Relaxed structures: Cu2GeS2Se

In Cu2GeS2Se, one Ge atom in 5 was replaced by Sn or Sb. All runs used one cell of 30 atoms, in which the atoms and the lattice relaxed.

Cu2GeS2Se (Imm2), relaxed in r2SCAN+D3(BJ)-ATM:
{"group": "Imm2", "cell": {"a": 3.814, "b": 11.217, "c": 5.355}, "sites": [["Cu", "4d", 0, 0.1768, 0.0002], ["Ge", "2b", 0, 0.5, 0.0569], ["S", "4d", 0, 0.3314, 0.2736], ["Se", "2a", 0, 0, 0.2682]]}

Sn substituting for Ge in Cu2GeS2Se (Imm2), 1 in 5, relaxed in r2SCAN:
30
Lattice="5.7796 -5.6735 2.6985 -5.7796 -5.6735 -2.6985 7.7061 0 -5.3967" pbc="T T T"
Se 3.984 -5.674 -6.776
Cu 3.89 -7.711 -5.379
Cu 7.709 -7.637 -5.383
Cu 7.709 -3.71 -5.383
Cu 3.89 -3.636 -5.379
S 1.946 -7.563 -4.207
S 9.629 -7.572 -4.163
S 1.946 -3.784 -4.207
S 9.629 -3.775 -4.163
S 5.799 -7.583 -4.147
S 5.799 -3.764 -4.147
Ge -1.898 -5.674 -3.017
Ge 1.944 -5.674 -3.023
Ge 5.768 -5.674 -2.993
Ge 9.598 -5.674 -2.99
Cu 1.928 -9.314 -2.745
Cu 5.768 -9.313 -2.657
Cu 1.928 -2.033 -2.745
Cu 5.768 -2.034 -2.657
S 3.823 -9.444 -1.486
S -0.008 -9.299 -1.549
Se 0.025 -5.674 -1.48
S -0.008 -2.048 -1.549
S 3.823 -1.903 -1.486
Se 3.843 -5.674 -1.446
Se 7.678 -5.674 -1.443
Se 11.444 -5.674 -1.372
Cu 3.821 -7.698 -0.02
Cu 3.821 -3.649 -0.02
Sn 5.783 -5.674 2.399

Sn substituting for Ge in Cu2GeS2Se (Imm2), 1 in 5, relaxed in PBEsol:
30
Lattice="5.752 -5.6363 2.6714 -5.752 -5.6363 -2.6714 7.6693 0 -5.3427" pbc="T T T"
Se 3.963 -5.636 -6.679
Cu 3.87 -7.655 -5.326
Cu 7.673 -7.584 -5.325
Cu 7.673 -3.688 -5.325
Cu 3.87 -3.618 -5.326
S 1.937 -7.537 -4.18
S 1.937 -3.735 -4.18
S 5.771 -7.559 -4.121
S 9.585 -7.548 -4.137
S 5.771 -3.714 -4.121
S 9.585 -3.725 -4.137
Ge -1.891 -5.636 -2.987
Ge 1.935 -5.636 -2.989
Ge 5.74 -5.636 -2.963
Ge 9.554 -5.636 -2.959
Cu 1.918 -9.258 -2.717
Cu 1.918 -2.015 -2.717
Cu 5.741 -9.258 -2.632
Cu 5.741 -2.014 -2.632
S 3.804 -9.357 -1.487
S -0.007 -9.212 -1.548
S -0.007 -2.06 -1.548
S 3.804 -1.916 -1.487
Se 0.023 -5.636 -1.436
Se 3.826 -5.636 -1.4
Se 7.641 -5.636 -1.4
Se 11.393 -5.636 -1.328
Cu 3.805 -7.642 -0.018
Cu 3.805 -3.63 -0.018
Sn 5.755 -5.636 2.369

Sn substituting for Ge in Cu2GeS2Se (Imm2), 1 in 5, relaxed in r2SCAN+D3(BJ)-ATM:
30
Lattice="5.7559 -5.6497 2.6862 -5.7559 -5.6497 -2.6862 7.6744 0 -5.3721" pbc="T T T"
Se 3.969 -5.65 -6.741
Cu 3.875 -7.677 -5.356
Cu 7.678 -7.602 -5.358
Cu 7.678 -3.697 -5.358
Cu 3.875 -3.622 -5.356
S 1.939 -7.533 -4.19
S 1.939 -3.766 -4.19
S 5.776 -7.554 -4.128
S 9.59 -7.543 -4.145
S 9.59 -3.757 -4.145
S 5.776 -3.745 -4.128
Ge -1.89 -5.65 -3.003
Ge 1.936 -5.65 -3.008
Ge 5.744 -5.65 -2.979
Ge 9.558 -5.65 -2.975
Cu 1.921 -9.278 -2.735
Cu 1.921 -2.021 -2.735
Cu 5.744 -9.276 -2.645
Cu 5.744 -2.023 -2.645
S 3.806 -9.402 -1.48
S -0.008 -9.257 -1.543
Se 0.025 -5.65 -1.47
S -0.008 -2.042 -1.543
S 3.806 -1.897 -1.48
Se 3.828 -5.65 -1.435
Se 7.646 -5.65 -1.433
Se 11.397 -5.65 -1.361
Cu 3.805 -7.661 -0.021
Cu 3.805 -3.638 -0.021
Sn 5.759 -5.65 2.388

Sn substituting for Ge in Cu2GeS2Se (Imm2), 1 in 5, relaxed in HSE06:
30
Lattice="5.7865 -5.7035 2.7338 -5.7865 -5.7035 -2.7338 7.7154 0 -5.4679" pbc="T T T"
Se 3.99 -5.704 -6.912
Cu 3.896 -7.747 -5.451
Cu 7.718 -7.673 -5.455
Cu 3.896 -3.66 -5.451
Cu 7.718 -3.734 -5.455
S 1.949 -7.576 -4.239
S 5.805 -7.593 -4.179
S 9.639 -7.582 -4.193
S 1.949 -3.831 -4.239
S 5.805 -3.814 -4.179
S 9.639 -3.825 -4.193
Ge -1.898 -5.704 -3.059
Ge 1.948 -5.704 -3.072
Ge 5.775 -5.704 -3.038
Ge 9.608 -5.704 -3.032
Cu 1.931 -9.368 -2.777
Cu 1.931 -2.039 -2.777
Cu 5.774 -9.365 -2.691
Cu 5.774 -2.042 -2.691
S 3.83 -9.524 -1.479
S -0.007 -9.38 -1.542
Se 0.03 -5.704 -1.549
Se 3.847 -5.704 -1.515
Se 7.687 -5.704 -1.507
S -0.007 -2.027 -1.542
S 3.83 -1.883 -1.479
Se 11.454 -5.704 -1.436
Cu 3.826 -7.734 -0.016
Cu 3.826 -3.673 -0.016
Sn 5.788 -5.704 2.427

Sb substituting for Ge in Cu2GeS2Se (Imm2), 1 in 5, relaxed in r2SCAN:
30
Lattice="5.8834 -5.6462 2.6803 -5.8834 -5.6462 -2.6803 7.8458 0 -5.3637" pbc="T T T"
Se 4.319 -5.646 -6.684
Cu 3.982 -7.678 -5.35
Cu 3.982 -3.614 -5.35
S 1.988 -7.527 -4.228
S 9.774 -7.537 -4.164
S 1.988 -3.765 -4.228
S 9.774 -3.756 -4.164
S 5.925 -7.567 -4.138
S 5.925 -3.725 -4.138
Ge -1.85 -5.646 -2.996
Ge 2.01 -5.646 -3.026
Ge 5.857 -5.646 -2.996
Ge 9.669 -5.646 -2.973
Cu 1.974 -9.263 -2.714
Cu 1.974 -2.029 -2.714
Cu 5.856 -9.274 -2.637
Cu 5.856 -2.018 -2.637
S -0.003 -9.323 -1.571
S -0.003 -1.969 -1.571
S 3.894 -9.37 -1.46
Se 0.094 -5.646 -1.507
Se 3.915 -5.646 -1.473
Se 7.751 -5.646 -1.454
S 3.894 -1.923 -1.46
Se 11.376 -5.646 -1.324
Cu -0.004 -7.651 -0.024
Cu 3.886 -7.636 0.027
Cu 3.886 -3.657 0.027
Cu -0.004 -3.641 -0.024
Sb 5.887 -5.646 2.584

Sb substituting for Ge in Cu2GeS2Se (Imm2), 1 in 5, relaxed in PBEsol:
30
Lattice="5.8239 -5.6176 2.6605 -5.8239 -5.6176 -2.6605 7.7661 0 -5.3235" pbc="T T T"
Se 4.231 -5.618 -6.599
Cu 3.935 -7.638 -5.304
Cu 3.935 -3.597 -5.304
S 1.966 -7.51 -4.199
S 1.966 -3.725 -4.199
S 5.863 -7.552 -4.116
S 9.683 -7.523 -4.141
S 5.863 -3.683 -4.116
S 9.683 -3.712 -4.141
Ge -1.854 -5.618 -2.977
Ge 1.981 -5.618 -2.989
Ge 5.802 -5.618 -2.97
Ge 9.596 -5.618 -2.95
Cu 1.954 -9.221 -2.705
Cu 1.954 -2.014 -2.705
Cu 5.801 -9.228 -2.613
Cu 5.801 -2.008 -2.613
S -0.002 -9.226 -1.582
S -0.002 -2.009 -1.582
S 3.849 -9.302 -1.467
Se 0.067 -5.618 -1.454
S 3.849 -1.934 -1.467
Se 3.878 -5.618 -1.422
Se 7.692 -5.618 -1.412
Se 11.311 -5.618 -1.276
Cu -0.002 -7.6 -0.018
Cu 3.846 -7.594 0.012
Cu -0.002 -3.635 -0.018
Cu 3.846 -3.642 0.012
Sb 5.828 -5.618 2.513

Sb substituting for Ge in Cu2GeS2Se (Imm2), 1 in 5, relaxed in r2SCAN+D3(BJ)-ATM:
30
Lattice="5.8649 -5.6209 2.664 -5.8649 -5.6209 -2.664 7.8222 0 -5.3336" pbc="T T T"
Se 4.309 -5.621 -6.648
Cu 3.969 -7.643 -5.32
Cu 3.969 -3.599 -5.32
S 1.983 -7.496 -4.207
S 1.983 -3.746 -4.207
S 5.907 -7.536 -4.119
S 9.743 -7.505 -4.146
S 5.907 -3.706 -4.119
S 9.743 -3.736 -4.146
Ge -1.839 -5.621 -2.983
Ge 2.006 -5.621 -3.008
Ge 5.837 -5.621 -2.98
Ge 9.634 -5.621 -2.958
Cu 1.97 -9.223 -2.698
Cu 1.97 -2.019 -2.698
Cu 5.84 -9.232 -2.621
Cu 5.84 -2.009 -2.621
S -0.001 -9.286 -1.561
S -0.001 -1.956 -1.561
S 3.883 -9.321 -1.454
Se 0.095 -5.621 -1.495
Se 3.904 -5.621 -1.461
S 3.883 -1.921 -1.454
Se 7.724 -5.621 -1.443
Se 11.335 -5.621 -1.313
Cu -0.005 -7.614 -0.026
Cu 3.875 -7.596 0.031
Cu -0.005 -3.627 -0.026
Cu 3.875 -3.645 0.031
Sb 5.867 -5.621 2.584

Sb substituting for Ge in Cu2GeS2Se (Imm2), 1 in 5, relaxed in HSE06:
30
Lattice="5.9081 -5.67 2.7071 -5.9081 -5.67 -2.7071 7.878 0 -5.4158" pbc="T T T"
Se 4.267 -5.67 -6.817
Cu 3.99 -7.7 -5.393
Cu 3.99 -3.64 -5.393
S 5.938 -7.56 -4.165
S 1.992 -7.538 -4.237
S 9.814 -7.542 -4.182
S 1.992 -3.802 -4.237
S 5.938 -3.78 -4.165
S 9.814 -3.798 -4.182
Ge 2.015 -5.67 -3.06
Ge -1.857 -5.67 -3.025
Ge 5.882 -5.67 -3.026
Ge 9.715 -5.67 -3.011
Cu 1.986 -9.313 -2.724
Cu 5.885 -9.318 -2.663
Cu 1.986 -2.027 -2.724
Cu 5.885 -2.022 -2.663
S -0.005 -9.392 -1.554
Se 0.092 -5.67 -1.556
S -0.005 -1.949 -1.554
S 3.925 -9.446 -1.458
Se 3.932 -5.67 -1.534
Se 7.792 -5.67 -1.507
S 3.925 -1.894 -1.458
Se 11.488 -5.67 -1.403
Cu -0.004 -7.665 -0.014
Cu 3.901 -7.669 0.033
Cu -0.004 -3.675 -0.014
Cu 3.901 -3.672 0.033
Sb 5.909 -5.67 2.568
